Relaxed structures from a DFT study of these cases:
- tricarbonyl(trimethylenemethane)ruthenium adsorbed on a full inhibitor layer of ethanol (bound by EtOH + OH* → C2H5O* + H2O; 5.4 per nm²) on amorphous Al2O3 with 7.2 OH per nm²
- the reaction [C2H5O]* + Ru(tmm)(CO)3 → [C2H5O]Ru(tmm)(CO)2* + CO (Ru(tmm)(CO)3 = tricarbonyl(trimethylenemethane)ruthenium) at a full inhibitor layer of ethanol (bound by EtOH + OH* → C2H5O* + H2O; 5.4 per nm²) on amorphous Al2O3 with 7.2 OH per nm²
- the reaction O-H* + Ru(tmm)(CO)3 → O-Ru(CO)3(tmm·H)* (Ru(tmm)(CO)3 = tricarbonyl(trimethylenemethane)ruthenium) at a full inhibitor layer of ethanol (bound by EtOH + OH* → C2H5O* + H2O; 5.4 per nm²) on amorphous Al2O3 with 7.2 OH per nm²
- the reaction Ru(tmm)(CO)3 → Ru(tmm)(CO)2* + CO (Ru(tmm)(CO)3 = tricarbonyl(trimethylenemethane)ruthenium) at a full inhibitor layer of ethanol (bound by EtOH + OH* → C2H5O* + H2O; 5.4 per nm²) on amorphous Al2O3 with 7.2 OH per nm²
- tricarbonyl(trimethylenemethane)ruthenium adsorbed on a full inhibitor layer of ethanol (bound by EtOH + OH* → C2H5O* + H2O; 5.4 per nm²), less one molecule per cell, on amorphous Al2O3 with 7.2 OH per nm²
- the reaction [C2H5O]* + Ru(tmm)(CO)3 → [C2H5O]Ru(tmm)(CO)2* + CO (Ru(tmm)(CO)3 = tricarbonyl(trimethylenemethane)ruthenium) at a full inhibitor layer of ethanol (bound by EtOH + OH* → C2H5O* + H2O; 5.4 per nm²), less one molecule per cell, on amorphous Al2O3 with 7.2 OH per nm²
- the reaction O-H* + Ru(tmm)(CO)3 → O-Ru(CO)3(tmm·H)* (Ru(tmm)(CO)3 = tricarbonyl(trimethylenemethane)ruthenium) at a full inhibitor layer of ethanol (bound by EtOH + OH* → C2H5O* + H2O; 5.4 per nm²), less one molecule per cell, on amorphous Al2O3 with 7.2 OH per nm²
- the reaction Ru(tmm)(CO)3 → Ru(tmm)(CO)2* + CO (Ru(tmm)(CO)3 = tricarbonyl(trimethylenemethane)ruthenium) at a full inhibitor layer of ethanol (bound by EtOH + OH* → C2H5O* + H2O; 5.4 per nm²), less one molecule per cell, on amorphous Al2O3 with 7.2 OH per nm²

They can include metastable forms and reference structures, such as a clean host or a free molecule. Learned potentials proposed many of the starting structures, and made any amorphous part.

A slab (Al36C17H40O64Ru), relaxed in r2SCAN+rVV10 with the first 52 atoms held:
158
Lattice="10.3634 0 0 -0.0736 10.699 0 0 0 32.5" pbc="T T F"
H 0.559 4.656 6
H 9.607 0.713 6.199
H 5.632 10.403 6.731
O 0.467 5.129 6.829
O 9.748 10.666 6.761
H 9.216 6.821 7.071
O 5.081 10.394 7.52
H 5.85 3.325 7.611
H 1.074 0.032 7.696
O 8.667 6.339 7.703
O 9.895 2.857 7.856
O 7.309 9.059 7.923
O 7.394 1.112 8.008
O 5.21 2.731 8.013
O 2.407 3.369 8.13
Al 9.449 4.684 8.081
Al 1.776 5.05 8.104
O 2.843 6.349 8.106
Al 8.641 10.293 8.097
O 1.708 0.529 8.281
Al 1.059 2.227 8.485
Al 5.694 1.061 8.626
O 7.882 4.029 8.639
O 9.609 8.793 8.656
Al 8.473 2.212 8.85
Al 5.698 9.097 8.78
Al 8.071 7.672 8.858
O 3.776 9.044 9.201
Al 3.864 3.176 9.336
O 0.419 4.942 9.326
O 9.387 0.712 9.424
Al 3.141 7.388 9.432
O 4.031 1.361 9.509
O 6.329 7.542 9.528
Al 2.936 10.63 9.5
O 5.972 10.427 9.972
Al 6.879 4.149 10.114
O 0.801 2.328 10.245
O 5.134 4.168 10.174
Al 10.305 8.272 10.16
O 1.593 7.613 10.329
O 9.011 7.104 10.36
O 7.605 2.534 10.503
O 2.728 4.054 10.619
Al 0.226 0.58 10.739
O 4.096 6.629 10.674
Al 0.954 4.024 10.781
O 1.936 10.629 10.955
O 7.274 5.504 11.122
Al 5.875 6.843 11.183
O 9.971 9.604 11.252
Al 4.009 4.947 11.604
Al 8.895 5.908 11.664
Al 5.917 10.095 11.652
O 10.061 4.554 11.933
Al 8.02 1.827 12.099
Al 2.07 7.297 12.056
O 9.726 1.3 12.195
O 6.402 8.413 12.258
O 4.406 10.545 12.484
O 6.894 0.548 12.608
O 2.479 5.648 12.593
O 5.233 5.97 12.631
O 0.377 7.529 12.609
O 4.485 3.542 12.714
Al 2.563 10.436 12.685
Al 10.116 9.212 12.917
O 2.781 8.563 13.055
O 7.616 3.148 13.182
O 2.266 1.514 13.284
O 8.721 6.052 13.435
O 0.914 10.295 13.553
Al 0.365 1.312 13.722
Al 5.981 3.308 13.733
Al 3.52 2.551 13.782
Al 9.544 4.432 13.855
Al 5.422 0.192 14.027
Al 7.129 8.348 13.967
O 8.894 8.564 14.033
Al 10.047 7.051 14.199
O 0.019 2.954 14.327
Al 2.241 5.4 14.324
Al 5.128 6.129 14.335
O 5.065 1.873 14.44
O 0.539 5.55 14.613
O 6.666 9.888 14.812
O 9.424 0.843 14.931
O 2.868 3.824 14.903
O 5.762 4.578 14.938
O 3.479 6.607 14.882
Al 2.842 8.375 14.914
O 3.926 9.998 14.881
O 6.553 6.987 14.967
O 0.96 8.045 15.152
O 8.531 4.278 15.414
Al 9.141 2.551 15.692
Al 8.031 10.696 15.687
H 0.672 8.656 15.841
Al 7.137 5.257 15.869
H 3.92 10.043 15.857
O 7.483 1.65 16.14
H 3.348 1.568 16.273
C 3.039 3.696 16.358
H 4.069 3.988 16.575
H 8.372 7.351 16.583
H 1.675 2.059 16.702
O 2.991 8.72 16.659
C 2.735 2.294 16.812
H 2.362 4.415 16.828
H 6.037 2.818 17.028
O 8.601 9.756 17.009
H 5.226 0.443 17.152
H 0.022 0.214 17.281
C 6.715 2.007 17.302
O 9.903 2.527 17.259
H 9.172 5.904 17.329
C 8.923 6.957 17.439
O 6.803 5.207 17.503
H 9.867 7.502 17.494
H 0.369 4.384 17.635
H 3.789 7.086 17.607
H 2.027 7.181 17.66
C 2.95 7.79 17.704
H 6.459 8.136 17.808
H 0.064 9.238 17.82
C 9.749 10.105 17.761
C 5.954 0.83 17.869
H 2.993 2.199 17.868
H 7.413 2.402 18.045
C 10.083 3.625 18.108
H 6.628 0.019 18.151
H 9.119 4.126 18.294
C 8.181 7.222 18.715
H 5.402 1.141 18.759
C 6.897 7.839 18.754
C 3.031 8.498 19.043
H 8.834 0.722 19.142
H 3.962 9.066 19.109
O 3.648 4.991 19.161
C 4.739 5.334 19.212
H 2.198 9.196 19.155
C 9.386 10.528 19.171
H 1.257 2.66 19.281
C 0.327 3.209 19.437
Ru 6.58 5.737 19.444
H 6.643 8.472 19.597
H 10.362 0.07 19.739
H 8.848 9.735 19.692
H 9.599 6.027 19.776
C 8.705 6.633 19.868
H 2.999 7.786 19.872
H 10.007 2.565 19.991
C 7.011 3.994 20.148
H 0.551 4.084 20.053
O 7.292 3.02 20.675
H 8.528 7.056 20.849
C 6.217 6.375 21.172
O 5.969 6.801 22.208

A slab (Al36C10H34O61), relaxed in r2SCAN+rVV10 with the first 52 atoms held:
141
Lattice="10.3634 0 0 -0.0736 10.699 0 0 0 27.5" pbc="T T F"
H 0.559 4.656 6
H 9.607 0.713 6.199
H 5.632 10.403 6.731
O 0.467 5.129 6.829
O 9.748 10.666 6.761
H 9.216 6.821 7.071
O 5.081 10.394 7.52
H 5.85 3.325 7.611
H 1.074 0.032 7.696
O 8.667 6.339 7.703
O 9.895 2.857 7.856
O 7.309 9.059 7.923
O 7.394 1.112 8.008
O 5.21 2.731 8.013
O 2.407 3.369 8.13
Al 9.449 4.684 8.081
Al 1.776 5.05 8.104
O 2.843 6.349 8.106
Al 8.641 10.293 8.097
O 1.708 0.529 8.281
Al 1.059 2.227 8.485
Al 5.694 1.061 8.626
O 7.882 4.029 8.639
O 9.609 8.793 8.656
Al 8.473 2.212 8.85
Al 5.698 9.097 8.78
Al 8.071 7.672 8.858
O 3.776 9.044 9.201
Al 3.864 3.176 9.336
O 0.419 4.942 9.326
O 9.387 0.712 9.424
Al 3.141 7.388 9.432
O 4.031 1.361 9.509
O 6.329 7.542 9.528
Al 2.936 10.63 9.5
O 5.972 10.427 9.972
Al 6.879 4.149 10.114
O 0.801 2.328 10.245
O 5.134 4.168 10.174
Al 10.305 8.272 10.16
O 1.593 7.613 10.329
O 9.011 7.104 10.36
O 7.605 2.534 10.503
O 2.728 4.054 10.619
Al 0.226 0.58 10.739
O 4.096 6.629 10.674
Al 0.954 4.024 10.781
O 1.936 10.629 10.955
O 7.274 5.504 11.122
Al 5.875 6.843 11.183
O 9.971 9.604 11.252
Al 4.009 4.947 11.604
Al 5.875 10.122 11.637
Al 8.896 5.927 11.703
O 10.081 4.57 11.959
Al 8.004 1.818 12.094
Al 2.004 7.271 12.084
O 9.718 1.298 12.203
O 6.362 8.456 12.193
O 4.38 10.57 12.486
O 6.869 0.549 12.591
O 2.491 5.639 12.598
O 5.23 5.978 12.625
O 0.302 7.436 12.681
Al 2.552 10.419 12.683
O 4.506 3.586 12.757
Al 10.119 9.146 12.903
O 2.754 8.545 13.054
O 7.591 3.119 13.172
O 2.29 1.478 13.297
O 8.643 5.941 13.512
O 0.905 10.257 13.526
Al 0.37 1.245 13.723
Al 3.523 2.558 13.76
Al 6.006 3.365 13.797
Al 9.722 4.364 13.847
Al 7.082 8.527 13.866
O 8.83 8.615 13.941
Al 5.384 0.252 14.019
O 0.132 2.88 14.339
Al 2.275 5.406 14.333
Al 5.131 6.18 14.327
O 5.063 1.926 14.481
Al 9.963 7.057 14.46
O 0.58 5.531 14.593
O 6.501 7.166 14.797
O 6.622 9.991 14.798
O 2.893 3.814 14.899
O 6.023 4.745 14.928
O 3.493 6.616 14.895
Al 2.843 8.389 14.922
O 3.895 10.027 14.876
O 9.45 0.803 14.986
Al 7.649 5.651 15.091
O 0.987 8.076 15.181
O 8.625 4.186 15.357
Al 9.215 2.519 15.719
Al 8.019 10.669 15.7
O 8.851 6.786 15.942
H 3.902 10.089 15.851
H 0.789 8.487 16.031
H 2.874 2.232 16.235
C 2.57 3.285 16.233
O 7.574 1.62 16.262
H 8.527 7.64 16.301
H 1.491 3.309 16.356
O 3.024 8.72 16.67
O 8.429 9.422 16.842
H 4.969 1.064 16.934
H 6.412 3.056 17.137
H 4.384 4.032 17.122
O 10.005 2.563 17.276
C 3.307 4.059 17.292
H 2.983 5.101 17.309
H 0.009 10.042 17.262
C 6.817 2.07 17.387
H 1.911 7.265 17.639
C 5.706 1.107 17.738
H 0.344 4.462 17.727
C 9.528 9.516 17.738
C 2.823 7.878 17.767
H 6.099 0.102 17.915
H 3.661 7.169 17.862
H 9.859 8.495 17.977
C 10.026 3.687 18.118
H 7.501 2.194 18.234
H 9.038 4.174 18.163
H 3.088 3.627 18.27
H 5.195 1.433 18.646
H 8.996 0.589 18.784
C 2.708 8.691 19.042
H 1.879 9.398 18.968
C 9.152 10.245 19.01
H 3.624 9.261 19.205
H 1.06 2.777 19.483
C 0.095 3.29 19.517
H 8.285 9.771 19.476
H 9.98 10.236 19.723
H 2.541 8.046 19.909
H 9.737 2.603 19.965
H 0.187 4.166 20.164

A slab (Al36C17H40O64Ru), relaxed in r2SCAN+rVV10 with the first 52 atoms held:
158
Lattice="10.3634 0 0 -0.0736 10.699 0 0 0 32.5" pbc="T T F"
H 0.559 4.656 6
H 9.607 0.713 6.199
H 5.632 10.403 6.731
O 0.467 5.129 6.829
O 9.748 10.666 6.761
H 9.216 6.821 7.071
O 5.081 10.394 7.52
H 5.85 3.325 7.611
H 1.074 0.032 7.696
O 8.667 6.339 7.703
O 9.895 2.857 7.856
O 7.309 9.059 7.923
O 7.394 1.112 8.008
O 5.21 2.731 8.013
O 2.407 3.369 8.13
Al 9.449 4.684 8.081
Al 1.776 5.05 8.104
O 2.843 6.349 8.106
Al 8.641 10.293 8.097
O 1.708 0.529 8.281
Al 1.059 2.227 8.485
Al 5.694 1.061 8.626
O 7.882 4.029 8.639
O 9.609 8.793 8.656
Al 8.473 2.212 8.85
Al 5.698 9.097 8.78
Al 8.071 7.672 8.858
O 3.776 9.044 9.201
Al 3.864 3.176 9.336
O 0.419 4.942 9.326
O 9.387 0.712 9.424
Al 3.141 7.388 9.432
O 4.031 1.361 9.509
O 6.329 7.542 9.528
Al 2.936 10.63 9.5
O 5.972 10.427 9.972
Al 6.879 4.149 10.114
O 0.801 2.328 10.245
O 5.134 4.168 10.174
Al 10.305 8.272 10.16
O 1.593 7.613 10.329
O 9.011 7.104 10.36
O 7.605 2.534 10.503
O 2.728 4.054 10.619
Al 0.226 0.58 10.739
O 4.096 6.629 10.674
Al 0.954 4.024 10.781
O 1.936 10.629 10.955
O 7.274 5.504 11.122
Al 5.875 6.843 11.183
O 9.971 9.604 11.252
Al 4.009 4.947 11.604
Al 5.885 10.123 11.639
Al 8.897 5.931 11.723
O 10.076 4.567 11.968
Al 8.015 1.823 12.096
Al 1.988 7.277 12.073
O 9.727 1.314 12.181
O 6.363 8.447 12.19
O 4.381 10.55 12.482
O 6.869 0.563 12.587
O 2.48 5.649 12.571
O 5.228 5.977 12.629
O 0.278 7.42 12.672
Al 2.548 10.414 12.683
O 4.507 3.578 12.751
Al 10.105 9.137 12.908
O 2.736 8.54 13.05
O 7.621 3.133 13.182
O 2.294 1.474 13.296
O 0.897 10.253 13.517
O 8.628 5.911 13.563
Al 0.369 1.246 13.698
Al 3.518 2.562 13.766
Al 6.014 3.352 13.772
Al 9.696 4.333 13.864
Al 7.062 8.486 13.864
O 8.813 8.576 13.943
Al 5.355 0.237 14.02
Al 2.262 5.435 14.296
Al 5.134 6.16 14.334
O 0.148 2.871 14.351
O 5.064 1.919 14.476
Al 9.948 7.034 14.466
O 0.569 5.522 14.589
O 6.504 7.138 14.827
O 6.589 9.956 14.773
O 9.396 0.796 14.868
O 2.876 3.852 14.853
O 6.025 4.715 14.916
O 3.491 6.622 14.881
Al 2.825 8.388 14.916
O 3.841 10.046 14.869
Al 7.639 5.61 15.174
O 0.963 8.065 15.167
O 8.653 4.147 15.444
Al 8.015 10.643 15.62
Al 9.277 2.454 15.758
H 3.805 10.133 15.842
O 8.844 6.783 16.035
H 0.789 8.469 16.027
H 2.275 2.423 16.22
C 2.4 3.504 16.197
O 7.625 1.545 16.293
H 1.406 3.932 16.312
H 8.55 7.704 16.274
H 5.976 2.662 16.698
O 2.966 8.714 16.664
O 8.532 9.407 16.724
H 5.378 0.195 16.993
H 4.345 3.541 17.109
H 3.509 5.096 17.098
H -0.03 10.347 17.147
C 6.623 1.958 17.221
O 10.242 2.163 17.162
C 3.375 4.02 17.216
H 6.446 4.45 17.254
H 2.014 7.124 17.599
C 9.609 9.671 17.619
H 3.776 7.161 17.737
C 2.882 7.801 17.725
C 5.812 0.819 17.777
H 10.117 8.719 17.824
H 2.462 1.592 17.981
H 7.112 2.481 18.042
C 6.364 5.086 18.121
H 8.716 3.727 18.212
H 3.006 3.838 18.225
H 5.396 5.547 18.269
C 6.888 7.898 18.283
O 5.965 8.586 18.292
H 6.417 0.171 18.406
H 4.993 1.214 18.383
C 0.472 2.429 18.39
H 0.796 3.481 18.453
Ru 8.058 6.445 18.514
H 1.338 0.47 18.71
H 8.776 0.573 18.724
C 1.649 1.511 18.701
C 9.114 10.28 18.917
C 8.477 4.325 19.079
C 2.773 8.522 19.052
H 1.845 9.093 19.108
H 10.109 2.299 19.202
H 3.612 9.209 19.169
C 7.148 4.79 19.283
H 8.342 9.657 19.366
C 9.506 7.157 19.497
H 9.923 10.378 19.641
H 2.052 1.75 19.689
H 9.118 4.206 19.942
H 2.776 7.813 19.882
C 7.051 5.819 20.289
O 10.293 7.487 20.271
H 6.095 6.304 20.447
H 7.689 5.754 21.162
O 1.235 7.686 24.926
C 1.977 7.34 25.698

A slab (Al36C16H40O63Ru), relaxed in r2SCAN+rVV10 with the first 52 atoms held:
156
Lattice="10.3634 0 0 -0.0736 10.699 0 0 0 32.5" pbc="T T F"
H 0.559 4.656 6
H 9.607 0.713 6.199
H 5.632 10.403 6.731
O 0.467 5.129 6.829
O 9.748 10.666 6.761
H 9.216 6.821 7.071
O 5.081 10.394 7.52
H 5.85 3.325 7.611
H 1.074 0.032 7.696
O 8.667 6.339 7.703
O 9.895 2.857 7.856
O 7.309 9.059 7.923
O 7.394 1.112 8.008
O 5.21 2.731 8.013
O 2.407 3.369 8.13
Al 9.449 4.684 8.081
Al 1.776 5.05 8.104
O 2.843 6.349 8.106
Al 8.641 10.293 8.097
O 1.708 0.529 8.281
Al 1.059 2.227 8.485
Al 5.694 1.061 8.626
O 7.882 4.029 8.639
O 9.609 8.793 8.656
Al 8.473 2.212 8.85
Al 5.698 9.097 8.78
Al 8.071 7.672 8.858
O 3.776 9.044 9.201
Al 3.864 3.176 9.336
O 0.419 4.942 9.326
O 9.387 0.712 9.424
Al 3.141 7.388 9.432
O 4.031 1.361 9.509
O 6.329 7.542 9.528
Al 2.936 10.63 9.5
O 5.972 10.427 9.972
Al 6.879 4.149 10.114
O 0.801 2.328 10.245
O 5.134 4.168 10.174
Al 10.305 8.272 10.16
O 1.593 7.613 10.329
O 9.011 7.104 10.36
O 7.605 2.534 10.503
O 2.728 4.054 10.619
Al 0.226 0.58 10.739
O 4.096 6.629 10.674
Al 0.954 4.024 10.781
O 1.936 10.629 10.955
O 7.274 5.504 11.122
Al 5.875 6.843 11.183
O 9.971 9.604 11.252
Al 4.009 4.947 11.604
Al 5.884 10.124 11.638
Al 8.897 5.931 11.722
O 10.076 4.567 11.967
Al 8.015 1.824 12.096
Al 1.989 7.278 12.073
O 9.727 1.314 12.181
O 6.362 8.447 12.19
O 4.381 10.552 12.483
O 6.869 0.563 12.588
O 2.481 5.65 12.571
O 5.229 5.977 12.629
O 0.279 7.42 12.672
Al 2.548 10.414 12.683
O 4.507 3.579 12.753
Al 10.106 9.137 12.908
O 2.736 8.541 13.049
O 7.621 3.134 13.183
O 2.294 1.475 13.297
O 0.897 10.253 13.517
O 8.629 5.911 13.562
Al 0.37 1.247 13.698
Al 3.519 2.562 13.769
Al 6.013 3.353 13.773
Al 9.697 4.334 13.863
Al 7.063 8.487 13.863
O 8.814 8.577 13.942
Al 5.356 0.238 14.02
Al 2.263 5.436 14.295
Al 5.134 6.161 14.334
O 0.148 2.872 14.351
O 5.064 1.919 14.478
Al 9.949 7.034 14.465
O 0.569 5.522 14.587
O 6.505 7.138 14.826
O 6.59 9.956 14.774
O 9.398 0.796 14.869
O 2.876 3.853 14.855
O 6.025 4.716 14.918
O 3.491 6.623 14.882
Al 2.825 8.389 14.916
O 3.845 10.044 14.87
Al 7.64 5.611 15.17
O 0.963 8.066 15.166
O 8.653 4.148 15.444
Al 8.017 10.643 15.619
Al 9.277 2.455 15.756
H 3.809 10.13 15.843
O 8.845 6.783 16.035
H 0.788 8.472 16.025
H 2.252 2.436 16.224
C 2.396 3.515 16.2
O 7.626 1.545 16.293
H 1.409 3.96 16.315
H 8.554 7.705 16.273
H 5.984 2.67 16.698
O 2.962 8.717 16.665
O 8.537 9.405 16.723
H 5.371 0.208 16.99
H 4.337 3.511 17.124
H 3.54 5.088 17.089
H -0.033 10.359 17.146
C 6.627 1.962 17.22
O 10.239 2.167 17.165
C 3.379 4.017 17.219
H 6.443 4.452 17.272
H 2.009 7.132 17.606
C 9.611 9.678 17.618
H 3.772 7.157 17.73
C 2.881 7.803 17.726
C 5.808 0.827 17.775
H 10.128 8.73 17.823
H 2.462 1.599 17.984
H 7.118 2.481 18.043
C 6.364 5.09 18.138
H 8.717 3.733 18.231
H 2.999 3.855 18.228
H 5.397 5.554 18.286
C 6.892 7.9 18.272
O 5.97 8.588 18.266
H 6.41 0.175 18.403
H 4.992 1.225 18.382
C 0.47 2.431 18.393
H 0.791 3.484 18.459
Ru 8.061 6.448 18.518
H 1.341 0.474 18.713
H 8.762 0.571 18.722
C 1.648 1.516 18.703
C 9.111 10.283 18.916
C 8.476 4.329 19.1
C 2.788 8.525 19.054
H 1.863 9.099 19.12
H 10.106 2.298 19.205
H 3.631 9.208 19.161
C 7.15 4.8 19.299
H 8.346 9.652 19.366
C 9.515 7.161 19.495
H 9.92 10.392 19.639
H 2.051 1.756 19.692
H 2.799 7.815 19.884
H 9.118 4.211 19.963
C 7.059 5.836 20.3
O 10.303 7.486 20.27
H 6.104 6.324 20.46
H 7.701 5.774 21.17

A slab (Al36C10H34O61), relaxed in r2SCAN+rVV10 with the first 52 atoms held:
141
Lattice="10.3634 0 0 -0.0736 10.699 0 0 0 27.5" pbc="T T F"
H 0.559 4.656 6
H 9.607 0.713 6.199
H 5.632 10.403 6.731
O 0.467 5.129 6.829
O 9.748 10.666 6.761
H 9.216 6.821 7.071
O 5.081 10.394 7.52
H 5.85 3.325 7.611
H 1.074 0.032 7.696
O 8.667 6.339 7.703
O 9.895 2.857 7.856
O 7.309 9.059 7.923
O 7.394 1.112 8.008
O 5.21 2.731 8.013
O 2.407 3.369 8.13
Al 9.449 4.684 8.081
Al 1.776 5.05 8.104
O 2.843 6.349 8.106
Al 8.641 10.293 8.097
O 1.708 0.529 8.281
Al 1.059 2.227 8.485
Al 5.694 1.061 8.626
O 7.882 4.029 8.639
O 9.609 8.793 8.656
Al 8.473 2.212 8.85
Al 5.698 9.097 8.78
Al 8.071 7.672 8.858
O 3.776 9.044 9.201
Al 3.864 3.176 9.336
O 0.419 4.942 9.326
O 9.387 0.712 9.424
Al 3.141 7.388 9.432
O 4.031 1.361 9.509
O 6.329 7.542 9.528
Al 2.936 10.63 9.5
O 5.972 10.427 9.972
Al 6.879 4.149 10.114
O 0.801 2.328 10.245
O 5.134 4.168 10.174
Al 10.305 8.272 10.16
O 1.593 7.613 10.329
O 9.011 7.104 10.36
O 7.605 2.534 10.503
O 2.728 4.054 10.619
Al 0.226 0.58 10.739
O 4.096 6.629 10.674
Al 0.954 4.024 10.781
O 1.936 10.629 10.955
O 7.274 5.504 11.122
Al 5.875 6.843 11.183
O 9.971 9.604 11.252
Al 4.009 4.947 11.604
Al 5.881 10.115 11.634
Al 8.894 5.92 11.704
O 10.083 4.566 11.962
Al 8.007 1.818 12.093
Al 2.002 7.275 12.086
O 9.719 1.292 12.213
O 6.37 8.454 12.199
O 4.384 10.562 12.477
O 6.869 0.551 12.584
O 2.487 5.641 12.594
O 5.237 5.972 12.618
O 4.496 3.586 12.748
O 0.303 7.454 12.699
Al 2.554 10.42 12.692
Al 10.11 9.16 12.908
O 2.754 8.545 13.056
O 7.587 3.126 13.156
O 2.293 1.482 13.303
O 8.649 5.943 13.511
O 0.905 10.259 13.531
Al 0.37 1.244 13.741
Al 3.519 2.568 13.767
Al 6.003 3.381 13.77
Al 9.725 4.353 13.856
Al 7.082 8.539 13.879
Al 5.389 0.268 13.998
O 8.831 8.647 13.971
Al 2.281 5.411 14.332
Al 5.141 6.184 14.318
O 0.143 2.876 14.359
O 5.072 1.936 14.466
Al 9.982 7.06 14.463
O 0.585 5.524 14.589
O 6.506 7.171 14.801
O 6.61 10.013 14.797
O 2.92 3.833 14.911
O 6.03 4.749 14.914
O 3.51 6.618 14.872
Al 2.84 8.38 14.923
O 3.848 10.066 14.854
O 9.465 0.806 15.029
Al 7.659 5.652 15.087
O 1.006 8.072 15.209
O 8.607 4.165 15.352
Al 8.049 10.63 15.721
Al 9.245 2.523 15.775
H 3.735 10.248 15.801
O 8.875 6.772 15.928
H 0.904 8.231 16.158
H 3.134 2.361 16.348
C 2.736 3.382 16.302
H 8.585 7.636 16.306
O 7.628 1.542 16.4
H 1.666 3.338 16.512
O 2.989 8.589 16.695
H 6.13 2.888 16.77
O 8.369 9.322 16.837
H 5.673 1.199 16.932
H 5.052 8.683 16.934
H 4.539 4.367 16.951
C 6.47 1.922 17.149
C 3.491 4.286 17.242
O 10.113 2.716 17.274
H 3.055 5.287 17.268
C 4.145 8.3 17.438
H 0.435 5.332 17.473
H 4.289 7.21 17.517
H 8.721 4.086 17.982
C 9.698 3.646 18.241
H 7.129 7.304 18.18
C 7.907 9.318 18.181
H 6.902 9.759 18.24
H 3.44 3.876 18.253
C 0.315 4.791 18.416
C 6.695 1.997 18.645
H 1.286 4.421 18.746
H 8.828 7.425 18.664
C 7.853 7.909 18.734
C 4.051 8.899 18.829
H 8.572 9.937 18.798
H 3.963 9.988 18.776
H 7.387 2.793 18.906
H 7.086 1.061 19.041
H 5.74 2.2 19.136
H 9.57 3.133 19.206
H 10.311 5.492 19.17
H 3.17 8.518 19.347
H 4.937 8.653 19.42
H 7.548 7.926 19.783

A slab (Al36C16H40O63Ru), relaxed in r2SCAN+rVV10 with the first 52 atoms held:
156
Lattice="10.3634 0 0 -0.0736 10.699 0 0 0 32.5" pbc="T T F"
H 0.559 4.656 6
H 9.607 0.713 6.199
H 5.632 10.403 6.731
O 0.467 5.129 6.829
O 9.748 10.666 6.761
H 9.216 6.821 7.071
O 5.081 10.394 7.52
H 5.85 3.325 7.611
H 1.074 0.032 7.696
O 8.667 6.339 7.703
O 9.895 2.857 7.856
O 7.309 9.059 7.923
O 7.394 1.112 8.008
O 5.21 2.731 8.013
O 2.407 3.369 8.13
Al 9.449 4.684 8.081
Al 1.776 5.05 8.104
O 2.843 6.349 8.106
Al 8.641 10.293 8.097
O 1.708 0.529 8.281
Al 1.059 2.227 8.485
Al 5.694 1.061 8.626
O 7.882 4.029 8.639
O 9.609 8.793 8.656
Al 8.473 2.212 8.85
Al 5.698 9.097 8.78
Al 8.071 7.672 8.858
O 3.776 9.044 9.201
Al 3.864 3.176 9.336
O 0.419 4.942 9.326
O 9.387 0.712 9.424
Al 3.141 7.388 9.432
O 4.031 1.361 9.509
O 6.329 7.542 9.528
Al 2.936 10.63 9.5
O 5.972 10.427 9.972
Al 6.879 4.149 10.114
O 0.801 2.328 10.245
O 5.134 4.168 10.174
Al 10.305 8.272 10.16
O 1.593 7.613 10.329
O 9.011 7.104 10.36
O 7.605 2.534 10.503
O 2.728 4.054 10.619
Al 0.226 0.58 10.739
O 4.096 6.629 10.674
Al 0.954 4.024 10.781
O 1.936 10.629 10.955
O 7.274 5.504 11.122
Al 5.875 6.843 11.183
O 9.971 9.604 11.252
Al 4.009 4.947 11.604
Al 5.877 10.128 11.64
Al 8.896 5.913 11.708
O 10.074 4.543 11.966
Al 8.012 1.821 12.093
Al 2.002 7.291 12.078
O 9.724 1.29 12.233
O 6.358 8.458 12.199
O 2.47 5.649 12.549
O 4.371 10.56 12.489
O 6.869 0.568 12.567
O 5.238 5.962 12.613
O 0.297 7.444 12.691
Al 2.539 10.414 12.696
O 4.497 3.578 12.752
Al 10.098 9.149 12.903
O 2.752 8.549 13.062
O 7.615 3.129 13.179
O 2.283 1.469 13.328
O 8.639 5.913 13.52
O 0.893 10.24 13.534
Al 0.364 1.216 13.772
Al 3.513 2.564 13.777
Al 6.009 3.363 13.771
Al 9.697 4.313 13.864
Al 7.069 8.54 13.877
Al 5.325 0.249 14.026
O 8.82 8.623 13.956
Al 2.264 5.427 14.274
Al 5.144 6.166 14.311
O 0.126 2.843 14.415
O 5.064 1.93 14.474
Al 9.974 7.045 14.452
O 0.569 5.506 14.563
O 3.502 6.601 14.825
O 6.499 7.165 14.798
O 6.584 10.028 14.768
O 2.885 3.858 14.852
O 6.043 4.738 14.908
Al 2.867 8.369 14.939
O 3.816 10.055 14.906
O 9.492 0.75 15.109
Al 7.661 5.635 15.098
O 1.015 8.045 15.213
O 8.633 4.152 15.411
Al 7.989 10.646 15.738
Al 9.28 2.491 15.841
O 8.867 6.779 15.927
H 3.809 10.224 15.867
H 0.881 8.253 16.148
C 2.478 3.607 16.242
H 2.139 2.575 16.302
H 8.569 7.645 16.296
O 7.677 1.579 16.432
H 1.603 4.223 16.437
O 3.139 8.492 16.702
H 5.662 1.688 16.771
O 8.103 9.29 16.839
H 6.546 3.199 16.924
H 4.431 3.206 17.013
H 3.996 4.916 17.011
H 6.242 8.393 17.015
C 6.573 2.133 17.163
C 3.62 3.907 17.171
H 0.085 5.431 17.25
H 4.392 6.956 17.261
O 10.101 2.665 17.44
H 2.672 6.607 17.425
C 3.424 7.407 17.54
O 3.693 0.716 17.562
C 6.974 8.92 17.639
H 9.907 9.79 17.726
H 8.569 4.004 17.888
C 2.669 1.07 17.99
H 6.467 9.815 18.02
H 1.311 9.336 18.051
C 9.569 3.735 18.249
H 3.285 3.825 18.205
C 0.061 4.984 18.244
C 0.431 9.903 18.334
H 7.891 7.135 18.434
H 1.077 4.778 18.582
C 6.634 1.929 18.659
C 7.413 8.048 18.797
H 6.572 0.874 18.926
Ru 1.055 1.317 18.861
H 9.994 5.721 18.928
C 3.489 7.806 19
H 7.539 2.346 19.094
H 5.773 2.428 19.11
H 4.148 8.668 19.126
H 9.455 3.359 19.269
H 8.756 0.439 19.378
H 6.55 7.764 19.403
H 2.502 8.063 19.383
H 8.128 8.574 19.43
H 3.874 6.978 19.601
C 0.268 10.272 19.704
C 9.643 0.477 19.997
C 1.589 2.749 19.967
H 2.385 10.011 20.174
C 1.498 10.59 20.385
O 2.043 3.466 20.75
H 9.516 0.836 21.012
H 1.51 0.295 21.389
